Relaxed structures: P-3m1 SrZn2P2(0001) on R-3m KHoS2(0001)

2 cells of SrZn2P2(0001) on 2 of KHoS2(0001), with [11-20] along [11-20]; the film is strained by −1.7% and −1.7% in the plane and +1.0% along its normal. The learned potential PET-MAD placed the film on the substrate, for up to three pairs of terminations. DFT then relaxed up to 6 Å on each side of the interface, with the rest of the substrate held and the rest of the film rigid, and the same atoms of each slab alone.

The interface (6 Ho, 6 K, 16 P, 12 S, 8 Sr and 16 Zn atoms), relaxed in r2SCAN+rVV10:
64
Lattice="-1.9998 3.4637 0 -5.9993 -3.4637 0 0 0 64" pbc="T T F"
K -4.024 -0.015 7.075
S -2.006 -1.157 8.925
S -5.997 -1.152 8.96
Ho -1.986 1.16 10.414
Ho -4.02 -2.32 10.456
S -3.986 0.01 11.935
S -0.015 -0.007 11.936
K -5.999 -1.155 14.07
K -2 -1.155 14.07
S -4 -2.309 16.231
S -2 1.155 16.231
Ho -4 0 17.706
Ho 0 0 17.706
S -5.999 -1.155 19.181
S -2 -1.155 19.181
K -4 -2.309 21.342
K -2 1.155 21.342
S -5.999 -3.46 23.495
S -3.996 0.005 23.517
Ho -6.02 -1.163 24.983
Ho -1.976 -1.137 24.986
S -4.018 -2.315 26.431
S -1.977 1.171 26.484
K -4.02 -0.006 28.226
Zn -1.861 1.247 30.422
Zn -3.916 -2.249 30.636
P -1.888 -1.077 30.881
P -5.893 -1.081 30.988
Sr -5.912 -3.401 33.017
Sr -3.876 0.085 33.016
P -3.896 -2.236 34.978
P -1.895 1.229 34.987
Zn -5.892 -1.079 35.659
Zn -1.893 -1.079 35.659
Zn -3.888 -2.234 37.504
Zn -1.888 1.23 37.504
P -5.889 -1.08 38.187
P -1.89 -1.08 38.187
Sr -5.89 -3.389 40.158
Sr -3.89 0.075 40.158
P -3.891 -2.232 42.131
P -1.891 1.232 42.131
Zn -5.892 -1.079 42.811
Zn -1.893 -1.079 42.811
Zn -3.888 -2.234 44.656
Zn -1.888 1.23 44.656
P -5.889 -1.08 45.339
P -1.89 -1.08 45.339
Sr -5.89 -3.389 47.31
Sr -3.89 0.075 47.31
P -3.891 -2.232 49.283
P -1.891 1.232 49.283
Zn -5.892 -1.079 49.963
Zn -1.893 -1.079 49.963
Zn -3.888 -2.234 51.808
Zn -1.888 1.23 51.808
P -5.889 -1.08 52.485
P -1.89 -1.08 52.485
Sr -5.891 -3.39 54.439
Sr -3.892 0.074 54.439
P -3.891 -2.233 56.527
P -1.892 1.231 56.527
Zn -5.891 -1.079 56.891
Zn -1.892 -1.079 56.891

The strained slab of P-3m1 SrZn2P2(0001) alone (16 P, 8 Sr and 16 Zn atoms), relaxed in r2SCAN+rVV10:
40
Lattice="-1.9998 3.4637 0 -5.9993 -3.4637 0 0 0 40.32" pbc="T T F"
Zn -3.89 -2.229 7.001
Zn -1.891 1.235 7.001
P -5.887 -1.072 7.358
P -1.887 -1.072 7.358
Sr -5.89 -3.383 9.44
Sr -3.89 0.081 9.44
P -3.892 -2.23 11.41
P -1.892 1.234 11.41
Zn -5.888 -1.073 12.086
Zn -1.889 -1.073 12.086
Zn -3.884 -2.229 13.931
Zn -1.884 1.235 13.931
P -5.886 -1.074 14.613
P -1.886 -1.074 14.613
Sr -5.886 -3.383 16.585
Sr -3.886 0.08 16.585
P -3.887 -2.226 18.558
P -1.887 1.237 18.558
Zn -5.888 -1.073 19.238
Zn -1.889 -1.073 19.238
Zn -3.884 -2.229 21.083
Zn -1.884 1.235 21.083
P -5.886 -1.074 21.765
P -1.886 -1.074 21.765
Sr -5.886 -3.383 23.737
Sr -3.886 0.08 23.737
P -3.887 -2.226 25.71
P -1.887 1.237 25.71
Zn -5.888 -1.073 26.39
Zn -1.889 -1.073 26.39
Zn -3.884 -2.229 28.235
Zn -1.884 1.235 28.235
P -5.886 -1.075 28.912
P -1.886 -1.074 28.912
Sr -5.888 -3.384 30.866
Sr -3.888 0.08 30.866
P -3.888 -2.227 32.954
P -1.888 1.237 32.954
Zn -5.888 -1.073 33.317
Zn -1.888 -1.073 33.317
